Relaxed structures: amorphous SiO2/HfO2 with an oxide layer of 50% Ag and 50% La

Each slab has the added oxide between SiO2 below and HfO2 above. Learned potentials melted, quenched and relaxed it. DFT then relaxed only its middle, for up to 12 steps.

A slab (Ag4Hf24La4O104Si24), relaxed in r2SCAN:
160
Lattice="10.5 0 0 0 10.5 0 0 0 29" pbc="T T F"
O 0.204 5.249 5.17
O 2.096 7.242 5.303
O 9.776 2.42 5.425
O 10 7.893 5.526
O 7.37 8.236 5.508
O 7.091 1.838 5.571
O 4.869 7.239 5.639
O 8.949 10.359 5.634
Si 0.604 6.722 5.791
Si 10.411 3.842 6.007
Si 8.625 1.405 6.057
Si 3.409 7.758 6.148
Si 8.78 8.806 6.107
O 4.255 3.054 6.175
O 3.461 9.398 6.173
Si 6.324 7.329 6.361
Si 5.748 2.313 6.458
O 1.421 3.504 6.59
O 7.015 5.874 6.55
O 9.135 4.276 6.92
O 5.224 0.851 6.979
Si 2.862 2.906 7.097
Si 3.783 0.12 7.204
O 2.651 1.291 7.166
O 6.499 3.457 7.33
Si 7.624 4.631 7.374
O 0.657 6.54 7.408
O 3.221 7.095 7.626
O 8.755 1.414 7.7
O 6.136 8.044 7.825
O 8.639 8.682 7.756
Si 1.826 6.92 8.45
O 3.176 3.6 8.555
Si 7.291 8.768 8.715
O 3.758 9.966 8.665
O 7.843 4.937 8.938
O 7.026 10.352 8.963
Si 8.136 1.113 9.164
O 1.719 8.3 9.315
O 1.756 5.62 9.498
Si 2.156 4.024 9.737
O 7.268 2.367 9.754
Si 2.59 9.636 9.767
O 0.924 2.963 9.857
O 1.559 0.366 9.98
O 9.482 0.999 10.083
Si 7.279 3.966 10.122
O 7.607 7.936 10.069
Si 0.497 1.486 10.549
O 5.766 4.338 10.634
O 3.073 3.971 11.053
O 3.428 9.355 11.109
O 8.395 4.209 11.253
Si 4.483 4.537 11.643
Si 7.383 7.942 11.69
O 5.921 8.635 11.839
Ag 0.801 5.758 11.88
O 4.216 6.118 11.932
O 0.549 1.648 12.141
O 7.545 6.438 12.35
Si 4.572 9.425 12.262
O 8.467 8.962 12.357
O 4.837 0.457 12.721
Si 8.218 4.953 12.707
O 4.712 3.622 12.956
O 7.676 0.872 13.269
Si 3.653 6.823 13.316
Hf 6.024 2.087 13.354
O 9.701 4.963 13.358
O 3.927 8.469 13.427
O 7.384 3.772 13.509
O 2.087 6.573 13.553
Ag 2.317 1.006 13.721
Si 8.24 9.883 13.695
La 9.7 2.379 13.971
O 4.609 6.268 14.488
O 7.219 8.982 14.63
O 9.553 10.234 14.556
O 2.005 3.925 15.141
O 5.601 2.192 15.167
O 9.321 7.356 15.331
O 0.72 1.429 15.405
La 0.64 5.987 15.451
La 4.337 4.26 15.579
Ag 4.234 0.747 15.799
Si 8.026 8.127 15.826
O 9.775 3.656 16.19
La 4.487 8.04 16.182
O 6.93 7.112 16.451
O 3.035 9.778 16.503
Hf 10.038 0.018 16.615
O 8.363 1.372 16.733
Hf 1.337 2.936 16.718
O 2.783 6.365 16.654
O 8.347 9.254 16.956
O 3.359 2.668 17.131
O 6.492 4.364 17.202
Hf 8.192 3.24 17.428
O 0.581 9.062 17.443
O 5.748 9.271 17.794
O 0.86 1.22 17.867
O 1.144 4.705 17.861
Hf 6.879 6.074 18.144
O 4.901 6.656 18.201
Hf 7.186 0.126 18.267
O 6.33 1.993 18.435
Hf 2.244 9.853 18.403
O 8.762 5.408 18.479
Hf 2.869 6.011 18.619
Hf 4.388 2.437 18.846
O 9.064 0.134 18.969
O 3.588 0.71 19.073
O 9.175 2.985 19.125
O 3.79 4.33 19.137
O 3.227 8.219 19.069
Hf 10.449 4.771 19.54
Ag 9.987 8.305 19.463
Hf 5.25 8.411 19.59
Hf 10.433 1.389 19.7
O 1.251 6.34 19.916
O 6.648 6.972 19.977
O 1.048 3.138 20.087
O 6.494 10.008 20.066
O 1.157 10.287 20.094
O 5.187 1.429 21.72
O 10.438 1.43 21.719
O 5.187 4.929 21.721
O 10.438 4.928 21.716
O 5.188 8.428 21.718
O 10.437 8.434 21.718
O 2.466 1.433 21.913
O 7.716 1.426 21.918
O 2.466 4.932 21.915
O 7.714 4.925 21.915
O 2.465 8.434 21.91
O 7.715 8.43 21.916
Hf 1.352 3.182 22.201
Hf 6.6 3.176 22.205
Hf 1.351 6.683 22.198
Hf 6.601 6.677 22.203
Hf 1.348 10.183 22.199
Hf 6.601 10.178 22.204
Hf 3.935 1.43 23.305
Hf 9.188 1.427 23.306
Hf 3.937 4.931 23.306
Hf 9.188 4.927 23.302
Hf 3.935 8.431 23.302
Hf 9.188 8.43 23.304
O 2.79 3.182 23.73
O 5.232 3.178 23.678
O 8.041 3.179 23.732
O 10.483 3.181 23.674
O 2.791 6.683 23.725
O 5.234 6.682 23.678
O 8.043 6.677 23.727
O 10.484 6.682 23.672
O 2.784 10.182 23.729
O 5.226 10.178 23.672
O 8.036 10.179 23.737
O 10.479 10.183 23.674

A slab (Ag4Hf24La4O104Si24), relaxed in r2SCAN:
160
Lattice="10.5 0 0 0 10.5 0 0 0 29" pbc="T T F"
O 7.592 0.254 5.287
O 5.003 0.852 5.277
O 8.409 8.034 5.292
O 10.147 10.115 5.513
O 2.281 0.068 5.564
O 4.732 4.597 5.727
O 7.334 5.437 5.664
O 6.743 2.852 5.833
Si 8.635 9.6 5.815
Si 6.46 1.243 5.947
O 3.147 2.494 6.03
O 2.041 4.934 6.001
Si 3.574 0.929 6.076
O 9.927 5.965 6.097
Si 8.407 6.592 6.123
Si 6.264 4.363 6.282
Si 3.355 4.049 6.415
Si 0.918 10.482 6.462
Si 0.693 5.272 6.868
O 0.814 1.424 7.184
O 8.428 9.501 7.424
O 6.341 0.931 7.54
O 0.218 3.897 7.533
O 3.861 0.274 7.551
O 7.872 6.981 7.615
O 5.873 8.886 7.731
O 0.94 9.397 7.666
O 6.105 4.55 7.914
O 3.555 4.084 8.041
O 1.153 6.205 8.096
Si 7.405 8.448 8.119
Si 5.293 10.36 8.192
Si 0.314 2.493 8.274
O 9.287 2.164 8.667
Si 4.897 4.13 8.955
Si 0.918 9.363 9.289
O 1.123 2.581 9.669
O 5.106 2.707 9.701
Si 1.153 6.427 9.668
O 7.339 8.308 9.72
O 5.292 0.103 9.785
O 9.887 9.464 9.813
O 1.571 8.004 9.87
O 1.665 0.142 10.048
O 4.737 5.263 10.076
O 10.122 6.156 10.097
Si 8.791 2.377 10.209
O 7.391 1.679 10.337
O 2.139 5.498 10.509
Si 5.792 1.499 10.559
O 8.933 3.87 10.844
Si 1.071 1.471 10.864
O 9.81 1.213 11.05
Si 3.603 5.39 11.261
Si 9.337 5.447 11.332
Si 7.418 7.966 11.29
Si 9.645 9.942 11.36
O 8.047 6.469 11.548
Ag 3.469 9.976 11.539
O 3.794 6.864 11.891
O 8.295 9.244 11.875
O 5.57 1.299 12.101
O 6.054 8.075 12.116
O 1.528 1.988 12.251
O 3.62 4.235 12.331
O 0.364 9.677 12.303
O 10.274 5.472 12.617
Ag 3.685 1.859 12.953
Si 4.707 7.657 12.982
O 3.784 8.901 13.402
La 0.951 7.723 13.519
Ag 5.451 4.187 13.803
La 1.263 3.95 13.903
Ag 6.101 10.318 13.979
O 5.175 6.785 14.268
O 2.313 6.072 14.351
O 3.158 3.161 14.868
O 7.464 4.27 15.131
O 9.828 7.217 15.089
O 8.667 1.089 15.322
O 5.758 1.823 15.307
O 7.598 9.074 15.304
O 3.182 0.439 15.419
La 7.513 6.658 15.513
O 1.616 8.732 15.653
Hf 3.57 6.446 15.82
O 0.305 4.024 15.957
Hf 4.018 2.096 16.136
Hf 7.456 2.544 16.064
Si 2.951 9.525 16.11
O 4.865 5.005 16.233
O 4.2 8.429 16.173
Si 8.412 10.195 16.16
Hf 0.125 7.665 16.886
O 9.68 9.502 16.976
O 1.764 6.417 17.053
O 7.489 0.302 17.384
O 9.153 6.276 17.617
O 8.583 3.168 17.672
O 3.009 9.846 17.721
O 3.397 3.166 17.763
Hf 10.298 4.163 17.77
O 6.062 2.899 17.871
O 3.995 6.548 18.035
O 6.555 7.527 18.01
Hf 4.816 4.614 18.191
Hf 4.671 8.539 18.306
O 0.647 2.372 18.518
O 0.824 8.034 18.857
O 1.055 4.903 19.195
Hf 2.2 6.582 19.177
Hf 7.844 6.553 19.231
O 5.648 9.945 19.216
Hf 7.488 3.205 19.346
O 6.405 5.042 19.306
Hf 7.543 10.087 19.271
La 1.314 10.32 19.285
Hf 2.231 3.107 19.416
O 8.804 4.729 19.821
O 3.518 4.788 19.838
O 3.42 8.232 19.847
O 8.525 8.386 19.832
O 3.015 1.336 19.89
O 8.338 1.353 19.856
O 2.129 3.088 21.489
O 7.378 3.091 21.5
O 2.127 6.592 21.493
O 7.374 6.594 21.506
O 2.125 10.083 21.489
O 7.372 10.087 21.502
O 4.658 3.087 21.69
O 9.905 3.089 21.694
O 4.657 6.587 21.687
O 9.903 6.589 21.694
O 4.654 10.085 21.695
O 9.901 10.085 21.698
Hf 3.545 1.336 21.972
Hf 8.793 1.337 21.984
Hf 3.543 4.837 21.972
Hf 8.79 4.838 21.987
Hf 3.54 8.335 21.975
Hf 8.787 8.337 21.988
Hf 0.883 3.085 23.077
Hf 6.128 3.086 23.084
Hf 0.877 6.586 23.08
Hf 6.122 6.586 23.087
Hf 0.881 10.083 23.079
Hf 6.126 10.085 23.087
O 2.176 1.333 23.443
O 2.176 4.832 23.446
O 4.981 1.338 23.506
O 7.423 1.338 23.455
O 10.236 1.337 23.506
O 4.979 4.839 23.504
O 7.422 4.834 23.461
O 10.235 4.839 23.508
O 2.176 8.339 23.453
O 4.979 8.333 23.506
O 7.422 8.341 23.467
O 10.234 8.334 23.511

A slab (Ag4Hf24La4O104Si24), relaxed in r2SCAN:
160
Lattice="10.5 0 0 0 10.5 0 0 0 29" pbc="T T F"
O 1.678 7.81 5.117
O 2.26 10.498 5.35
O 1.025 2.388 5.56
O 1.518 5.007 5.615
O 9.948 6.637 5.582
O 4.038 8.484 5.769
O 7.526 5.428 5.888
Si 1.042 6.544 5.899
Si 2.509 8.99 5.875
Si 2.102 1.363 6.225
O 3.497 2.172 6.215
O 5.216 6.1 6.25
O 5.747 3.474 6.29
Si 0.705 3.779 6.335
O 9.637 4.157 6.308
O 5.687 0.768 6.375
Si 9.001 5.64 6.437
Si 6.244 4.941 6.736
Si 4.978 2.168 6.83
Si 4.938 7.596 6.778
O 6.199 8.6 7.05
O 2.074 9.091 7.428
O 1.365 6.654 7.498
Si 6.011 10.142 7.516
O 1.629 1.094 7.774
O 0.963 3.523 7.937
O 8.922 6.267 7.929
O 4.189 7.248 8.146
O 7.383 0.137 8.184
O 9.574 1.588 8.233
O 6.573 4.87 8.343
Si 1.471 7.997 8.423
O 4.911 2.234 8.473
O 4.709 10.22 8.542
Si 0.591 2.062 8.577
O 10.448 8.305 8.85
Si 8.236 1.189 9.052
O 7.443 2.571 9.097
Si 9.307 7.109 9.312
Si 4.698 0.992 9.548
Si 7.039 4.013 9.614
Si 4.02 7.469 9.696
O 2.454 7.987 9.758
O 7.949 7.788 10.048
O 0.981 2.09 10.142
O 8.289 4.692 10.306
O 5.26 8.28 10.316
O 4.014 6.031 10.371
O 10.074 6.198 10.429
O 8.736 0.69 10.501
O 6.021 0.917 10.484
O 3.483 0.804 10.616
O 3.157 3.691 10.622
O 5.779 3.956 10.639
Si 4.389 4.638 11.041
Si 6.69 8.037 11.09
Si 1.753 3.08 11.175
Si 9.544 4.721 11.397
O 0.722 4.284 11.461
Ag 1.497 6.669 11.584
Si 8.993 1.444 11.928
O 9.124 3.045 11.907
Si 6.303 0.465 12.015
O 6.785 9.408 11.99
O 6.474 6.789 12.099
Si 3.37 0.885 12.273
O 2.367 2.21 12.446
O 4.548 4.999 12.63
O 10.146 0.755 12.744
O 7.505 1.31 12.702
Ag 0.471 9.381 12.732
O 4.946 0.939 12.794
O 9.111 5.363 12.812
O 2.742 10.268 13.207
Si 5.597 6.164 13.354
O 1.494 7.72 13.453
Ag 2.726 4.966 13.745
O 4.647 7.248 14.043
La 7.886 3.561 14.292
O 6.466 5.287 14.339
La 10.081 6.746 14.412
Ag 1.111 1.321 14.459
O 0.925 4.74 14.646
La 3.023 8.531 14.918
O 9.593 2.243 15.565
O 8.68 7.666 15.947
O 7.043 2.103 16.002
O 9.041 4.957 16.047
Hf 0.28 3.775 16.163
O 1.385 7.469 16.167
O 1.863 2.437 16.395
Hf 8.585 1.452 17.199
La 5.353 1.501 17.401
Hf 8.57 6.531 17.414
O 3.783 8.108 17.538
O 7.146 10.495 17.633
O 10.414 0.09 17.708
O 3.22 0.298 17.692
O 0.538 5.158 17.697
O 6.71 5.369 17.745
O 3.472 5.579 17.907
Hf 1.765 6.834 17.938
Hf 1.495 1.372 18.032
O 10.16 2.663 18.127
Hf 5.239 6.826 18.293
O 7.117 7.771 18.302
O 10.052 7.561 18.494
O 7.573 2.494 18.594
O 4.993 3.149 18.925
Hf 3.498 9.443 19.233
O 1.922 2.945 19.286
Hf 6.857 4.142 19.305
O 1.84 8.268 19.346
Hf 10.492 9.328 19.318
Hf 6.863 9.477 19.338
Hf 0.112 4.173 19.395
Hf 3.436 4.262 19.417
O 5.227 0.225 19.704
O 8.75 5.059 19.684
O 5.103 8.212 19.71
O 1.649 0.198 19.823
O 1.688 5.472 19.906
O 5.196 5.499 19.899
O 8.711 10.235 19.864
O 3.458 4.214 21.498
O 6.96 4.215 21.5
O 10.46 4.216 21.502
O 3.459 9.465 21.487
O 6.957 9.467 21.488
O 10.46 9.47 21.486
O 3.458 1.491 21.682
O 6.959 1.491 21.686
O 10.459 1.496 21.683
O 3.459 6.738 21.693
O 6.96 6.739 21.691
O 10.46 6.741 21.682
Hf 1.708 0.376 21.969
Hf 5.207 0.375 21.968
Hf 8.709 0.378 21.968
Hf 1.708 5.624 21.982
Hf 5.209 5.625 21.983
Hf 8.71 5.624 21.984
Hf 3.459 2.957 23.078
Hf 6.959 2.957 23.08
Hf 10.459 2.957 23.082
Hf 3.459 8.213 23.075
Hf 6.96 8.213 23.074
Hf 10.46 8.212 23.069
O 1.708 9.503 23.44
O 5.207 9.504 23.441
O 8.706 9.503 23.437
O 1.709 1.808 23.5
O 5.207 1.808 23.498
O 8.709 1.808 23.502
O 5.208 4.25 23.453
O 8.708 4.25 23.456
O 1.71 4.25 23.454
O 1.704 7.063 23.504
O 5.21 7.063 23.507
O 8.713 7.064 23.504

A slab (Ag4Hf24La4O104Si24), relaxed in r2SCAN:
160
Lattice="10.5 0 0 0 10.5 0 0 0 29" pbc="T T F"
O 0.426 2.668 5.194
O 3.056 2.138 5.317
O 5.72 2.302 5.26
O 8.345 2.953 5.347
O 6.562 4.777 5.825
Si 6.883 3.196 5.955
Si 4.426 1.811 6.108
Si 9.728 3.36 6.055
O 4.343 6.039 6.149
Si 1.737 2.535 6.15
O 10.031 4.957 6.18
O 3.531 8.483 6.228
O 1.696 6.511 6.328
O 4.562 0.267 6.484
Si 3.181 6.99 6.73
O 1.871 3.975 6.919
Si 5.746 5.693 6.874
Si 0.891 5.282 7.02
O 1.403 1.349 7.226
O 6.633 6.939 7.362
Si 4.098 9.515 7.351
O 4.299 2.592 7.531
O 6.863 2.815 7.55
O 9.836 2.84 7.609
O 9.449 0.381 8.084
Si 0.095 1.511 8.182
O 5.412 4.876 8.235
O 5.341 8.984 8.24
Si 5.512 3.273 8.35
O 3.284 7.019 8.364
O 7.892 8.933 8.412
O 2.936 9.624 8.502
O 0.522 5.616 8.559
Si 6.588 8.017 8.566
O 10.281 8.256 8.734
Si 9.242 9.506 8.935
Si 2.929 8.225 9.399
Si 0.298 6.921 9.523
O 0.681 1.612 9.716
O 5.539 2.916 9.884
O 6.524 7.425 10.051
O 1.658 7.553 10.194
O 9.082 9.874 10.501
O 3.916 8.568 10.599
O 2.927 0.521 10.804
O 9.899 6.415 10.763
O 5.575 0.186 11.128
Si 1.511 1.234 11.078
O 6.148 5.165 11.206
Si 5.644 3.636 11.336
Si 4.141 10.041 11.259
Si 6.428 6.708 11.499
O 0.61 0.195 11.94
O 4.113 3.712 11.879
Si 9.73 9.887 11.961
O 1.791 2.49 12.052
O 6.594 2.777 12.255
O 7.838 6.877 12.295
Si 9.453 6.87 12.277
Ag 2.168 6.559 12.545
O 5.308 7.345 12.464
O 10.017 8.393 12.487
Si 2.969 3.261 12.913
O 4.026 9.725 12.878
O 8.705 0.077 13.044
La 6.111 0.88 13.235
O 10.08 6.065 13.507
O 2.217 4.506 13.578
Si 4.643 8.349 13.59
O 3.673 2.331 14.097
O 3.373 7.614 14.244
O 5.812 8.953 14.518
Si 9.218 0.435 14.59
O 9.974 1.81 14.652
La 0.172 3.978 14.758
O 6.801 2.899 14.967
Ag 4.048 5.932 15.231
Ag 7.029 5.126 15.264
O 7.752 0.549 15.412
O 9.864 9.681 15.351
La 10.331 7.365 15.811
Ag 6.922 7.864 15.928
Si 6.87 1.801 16.069
Hf 3.729 2.646 16.122
O 1.464 5.849 16.12
O 1.909 3.279 16.239
O 9.123 5.324 16.172
O 5.363 1.135 16.315
O 4.88 4.355 16.299
O 7.442 1.936 17.559
O 8.262 7.371 17.608
O 3.263 1.132 17.73
La 8.925 10.419 17.686
Hf 1.715 4.794 17.765
O 0.344 8.92 17.898
O 6.767 9.446 17.924
O 0.366 1.128 17.983
O 10.4 3.783 17.986
O 3.553 9.104 18.01
O 3.528 3.614 18.092
Hf 5.097 10.451 18.105
O 7.029 4.421 18.245
Hf 8.922 5.276 18.236
Hf 5.067 4.992 18.286
Hf 1.794 10.32 18.434
O 0.339 6.218 18.503
O 3.199 6.101 18.603
O 5.56 6.791 19.077
O 5.359 1.419 19.419
Hf 7.195 7.967 19.39
Hf 0.02 2.448 19.528
Hf 7.189 2.69 19.491
Hf 3.735 7.794 19.526
O 8.758 1.417 19.648
Hf 3.451 2.374 19.638
Hf 10.378 7.804 19.572
O 1.789 3.745 19.949
O 8.672 6.598 19.869
O 8.856 9.172 19.919
O 1.884 1.09 19.997
O 5.217 3.888 20.009
O 8.856 3.898 20.001
O 1.831 8.793 19.98
O 5.279 9.158 19.989
O 0.065 7.939 21.645
O 3.567 7.939 21.646
O 7.071 7.934 21.648
O 0.066 2.687 21.656
O 3.568 2.687 21.653
O 7.075 2.685 21.657
O 0.064 5.213 21.848
O 3.565 5.212 21.849
O 7.068 5.211 21.849
O 0.065 10.465 21.84
O 3.569 10.465 21.842
O 7.069 10.462 21.837
Hf 1.813 4.098 22.139
Hf 5.316 4.1 22.14
Hf 8.816 4.094 22.143
Hf 5.317 9.348 22.13
Hf 8.817 9.345 22.126
Hf 1.815 9.351 22.126
Hf 0.065 1.43 23.236
Hf 3.568 1.434 23.235
Hf 7.069 1.427 23.235
Hf 0.064 6.686 23.232
Hf 3.564 6.687 23.233
Hf 7.067 6.684 23.235
O 1.818 2.725 23.61
O 5.315 2.726 23.61
O 8.817 2.722 23.618
O 1.813 7.978 23.598
O 5.312 7.98 23.604
O 8.816 7.977 23.604
O 1.816 0.284 23.655
O 5.321 0.283 23.658
O 8.815 0.279 23.656
O 1.813 5.537 23.663
O 5.316 5.539 23.662
O 8.814 5.535 23.665

A slab (Ag4Hf24La4O104Si24), relaxed in r2SCAN:
160
Lattice="10.5 0 0 0 10.5 0 0 0 29" pbc="T T F"
O 8.34 2.939 5.111
O 9.342 5.638 5.35
O 2.795 9.296 5.541
O 4.373 0.968 5.699
O 0.444 3.66 5.709
O 0.24 7.899 5.674
Si 9.357 4.074 5.797
O 2.63 5.498 5.815
O 7.881 7.636 6.071
O 5.598 9.187 6.121
O 5.832 3.13 6.239
Si 9.432 7.019 6.218
Si 4.148 9.952 6.246
O 2.979 3.093 6.316
Si 1.805 4.212 6.441
O 5.072 6.774 6.408
Si 1.552 8.604 6.414
Si 4.413 2.364 6.547
Si 7.42 2.819 6.519
Si 6.339 7.835 6.685
Si 3.541 6.37 6.863
O 8.438 3.956 7.195
O 2.469 7.542 7.278
O 0.802 9.751 7.277
O 7.462 1.465 7.452
O 9.897 6.681 7.758
O 3.784 10.035 7.839
O 1.189 4.68 7.897
O 4.423 2.023 8.135
O 3.766 5.393 8.138
O 6.7 7.83 8.263
Si 0.62 0.262 8.516
O 9.77 1.144 8.503
O 1.883 1.278 8.517
Si 3.447 0.871 8.7
Si 0.252 5.694 8.758
Si 8.202 1.289 8.907
O 1.275 6.691 9.527
O 4.023 7.843 9.526
O 8.154 2.785 9.561
Si 4.448 5.053 9.642
O 5.757 5.972 9.629
Si 5.684 7.567 9.552
O 7.685 0.096 9.762
O 9.849 4.93 9.816
O 0.738 9.777 9.801
Si 2.689 7.111 10.212
O 3.622 0.731 10.343
O 5.056 3.702 10.348
Si 8.708 3.984 10.448
O 3.289 5.642 10.674
Ag 5.916 0.49 10.819
O 6.212 8.227 10.911
O 7.442 4.765 11.037
Si 1.026 9.302 11.3
Ag 1.394 3.885 11.438
O 2.143 8.112 11.365
Si 6.174 3.889 11.618
O 9.508 3.36 11.74
Si 3.058 0.917 11.903
O 1.704 0.036 12.102
O 6.99 2.483 12.082
O 10.152 8.94 12.066
O 9.243 0.909 12.327
O 2.723 2.404 12.378
Si 6.682 8.216 12.464
Si 8.556 2.335 12.62
O 7.549 9.565 12.655
O 4.193 0.227 12.85
O 5.468 4.533 12.866
Si 9.114 9.898 12.889
O 7.361 6.939 13.071
O 5.366 8.486 13.448
Si 4.638 9.781 14.117
O 8.69 2.708 14.154
Ag 1.763 2.162 14.324
O 9.38 9.792 14.469
La 5.933 5.954 14.567
Ag 1.11 9.784 14.655
O 5.536 0.197 15.136
O 3.427 9.282 15.085
O 3.762 6.312 15.255
Hf 8.794 3.383 16.016
O 6.996 4.277 15.994
La 7.65 9.864 16.081
O 1.542 1.216 16.248
O 0.127 4.181 16.206
Hf 3.119 7.537 16.528
O 6.383 7.942 16.546
O 1.292 8.441 16.54
La 3.773 0.754 16.779
O 8.957 1.516 16.795
Hf 0.227 1.009 17.694
O 1.783 6.339 17.827
O 3.69 2.854 17.893
La 5.614 4.314 17.935
O 3.971 9.196 17.91
O 9.491 9.623 17.935
O 8.888 3.894 18.031
Hf 0.322 4.728 18.104
O 4.273 6.563 18.056
O 9.726 6.512 18.203
Hf 0.481 8.144 18.307
O 6.76 9.994 18.348
Hf 5.802 8.014 18.456
O 0.889 2.611 18.712
O 6.788 6.105 18.733
O 1.457 10.237 18.692
O 6.622 2.785 19.283
Hf 2.983 6.276 19.648
Hf 8.284 9.771 19.633
Hf 8.436 2.897 19.706
Hf 2.814 2.968 19.666
O 1.675 4.718 19.742
Hf 8.397 6.487 19.747
O 1.817 7.975 19.834
Hf 3.053 9.651 19.76
O 9.277 1.074 20.026
O 7.145 8.142 20.011
O 3.698 1.074 20.06
O 4.179 4.548 20.131
O 4.36 8.079 20.224
O 9.619 8.203 20.166
O 9.363 4.688 20.267
O 8.287 2.864 21.841
O 8.287 6.364 21.841
O 8.286 9.866 21.842
O 3.035 2.865 21.851
O 3.036 6.364 21.853
O 3.035 9.866 21.852
O 0.313 2.862 22.042
O 5.561 2.86 22.047
O 0.314 6.362 22.04
O 5.561 6.359 22.045
O 0.312 9.86 22.043
O 5.561 9.86 22.047
Hf 4.448 1.111 22.339
Hf 9.7 1.111 22.327
Hf 4.448 4.61 22.338
Hf 9.7 4.611 22.326
Hf 4.449 8.11 22.337
Hf 9.7 8.11 22.326
Hf 1.783 2.86 23.434
Hf 7.037 2.859 23.428
Hf 1.782 6.36 23.434
Hf 7.037 6.359 23.428
Hf 1.783 9.859 23.435
Hf 7.037 9.859 23.429
O 3.077 1.114 23.811
O 8.33 1.113 23.799
O 3.077 4.611 23.81
O 8.33 4.612 23.797
O 3.078 8.113 23.808
O 8.329 8.112 23.796
O 0.636 1.11 23.855
O 5.89 1.109 23.86
O 0.636 4.612 23.856
O 5.89 4.61 23.859
O 0.635 8.109 23.856
O 5.889 8.109 23.86

A slab (Ag4Hf24La4O104Si24), relaxed in r2SCAN:
160
Lattice="10.5 0 0 0 10.5 0 0 0 29" pbc="T T F"
O 6.88 1.986 5.264
O 9.453 3.037 5.254
O 0.9 5.006 5.357
O 8.8 5.603 5.478
O 7.811 8.13 5.499
O 8.746 0.333 5.637
O 3.539 5.602 5.655
Si 8.409 1.913 5.84
O 6.226 5.941 5.757
O 4.389 0.881 5.917
Si 9.922 4.499 5.874
O 1.839 7.519 5.868
O 4.967 3.49 5.963
Si 2.026 5.938 6.121
Si 7.684 6.596 6.101
Si 5.539 1.998 6.187
O 10.185 8.838 6.186
Si 8.664 9.329 6.247
O 2.057 10.131 6.168
Si 4.941 5.082 6.274
Si 1.22 8.806 6.611
Si 3.386 0.126 6.958
O 8.416 2.32 7.411
O 10.035 4.465 7.503
O 3.985 9.291 7.644
O 5.978 1.661 7.733
O 1.813 5.718 7.722
O 7.998 6.759 7.715
O 8.048 9.364 7.767
O 4.933 5.23 7.877
O 3.024 1.074 8.201
O 1.264 8.725 8.232
O 1.68 3.224 8.3
Si 0.859 4.606 8.417
O 5.887 7.891 8.426
Si 7.259 2.281 8.526
Si 7.469 8.053 8.567
Si 4.512 8.521 8.945
Si 2.81 2.386 9.104
O 6.779 3.748 9.072
Si 5.277 4.365 9.184
O 4.2 3.173 9.289
O 3.643 7.314 9.552
O 7.742 1.471 9.835
Si 0.94 8.803 9.763
O 0.258 4.934 9.873
O 7.889 8.036 10.138
O 4.833 9.582 10.137
O 10.018 9.448 10.153
O 0.951 7.333 10.365
O 5.18 5.332 10.48
O 2.037 9.71 10.497
O 2.312 2.065 10.605
O 2.613 5.299 10.838
Si 3.915 6.322 10.838
Si 1.105 5.837 10.894
Si 8.838 8.914 11.125
Si 7.419 1.141 11.401
O 5.798 1.026 11.545
Si 5.049 10.067 11.673
O 8.166 10.226 11.76
Si 1.514 2.299 11.989
O 0.215 3.187 11.952
Si 2.026 9.973 12.084
O 3.981 7.049 12.216
O 0.467 5.985 12.381
O 9.414 8.052 12.394
O 1.11 0.751 12.494
O 8.02 2.126 12.502
O 3.568 10.281 12.452
O 5.825 9.15 12.678
La 8.84 4.224 12.892
O 1.444 8.649 12.853
Si 0.294 7.494 13.093
O 2.477 2.906 13.202
Ag 4.595 3.609 13.165
O 6.576 4.411 13.675
La 4.296 8.238 14.162
La 9.183 0.691 14.543
O 0.35 7.037 14.61
O 9.869 3.321 14.666
Hf 1.309 3.207 14.882
O 6.381 7.542 14.896
O 4.027 6.023 15.034
Hf 6.072 5.612 15.207
Ag 6.438 2.566 15.294
O 1.165 1.394 15.526
O 9.622 9.232 15.531
O 2.487 9.211 15.694
O 7.482 0.698 15.893
O 7.703 5.621 16.318
Hf 0.637 8.125 16.297
O 2.242 3.977 16.356
O 5.316 4.21 16.633
Hf 2.25 0.291 16.794
La 7.583 8.172 16.816
Hf 3.583 5.368 16.886
O 2.049 6.828 17.251
O 5.327 6.652 17.366
O 5.784 9.874 17.63
O 7.446 2.776 17.716
O 9.875 7.384 17.658
O 0.842 9.811 17.65
Hf 7.097 0.886 17.995
Hf 7.129 4.678 18.033
O 3.443 0.788 18.254
O 8.601 10.228 18.511
O 8.995 4.658 18.774
O 7.529 6.799 18.833
Ag 10.252 2.978 19.045
O 3.558 5.471 18.979
Hf 2.115 6.831 19.257
Hf 4.684 10.018 19.344
Ag 3.835 2.898 19.394
Hf 9.444 6.446 19.389
Hf 5.326 6.784 19.355
O 3.575 8.238 19.354
Hf 10.332 10.129 19.399
O 5.986 1.109 19.711
O 0.763 1.27 19.787
O 6.057 4.924 19.79
O 0.778 5.41 19.786
O 0.596 8.267 19.873
O 6.046 8.566 19.944
O 4.682 3.173 21.503
O 9.931 3.168 21.495
O 4.682 6.673 21.502
O 9.93 6.671 21.495
O 4.683 10.175 21.503
O 9.932 10.173 21.499
O 1.962 3.174 21.69
O 7.211 3.175 21.696
O 1.962 6.672 21.695
O 7.211 6.676 21.702
O 1.963 10.172 21.694
O 7.213 10.177 21.697
Hf 0.848 1.422 21.976
Hf 6.097 1.426 21.986
Hf 0.849 4.921 21.977
Hf 6.099 4.925 21.987
Hf 0.849 8.422 21.978
Hf 6.1 8.427 21.985
Hf 3.433 3.172 23.086
Hf 8.687 3.172 23.084
Hf 3.436 6.671 23.087
Hf 8.689 6.673 23.086
Hf 3.435 10.172 23.085
Hf 8.687 10.175 23.085
O 2.29 1.425 23.502
O 4.733 1.422 23.462
O 7.542 1.426 23.51
O 9.985 1.423 23.455
O 2.29 4.922 23.507
O 4.734 4.924 23.461
O 7.544 4.923 23.513
O 9.985 4.921 23.452
O 2.291 8.423 23.508
O 4.733 8.422 23.458
O 7.543 8.429 23.512
O 9.985 8.418 23.454
